Relaxed crystal structures

ZrVGe (I4/mmm), relaxed in PBEsol:
{"group": "I4/mmm", "cell": {"a": 3.701, "c": 14.413}, "sites": [["Zr", "4e", 0, 0, 0.1767], ["V", "4c", 0, 0.5, 0], ["Ge", "4e", 0, 0, 0.3733]]}
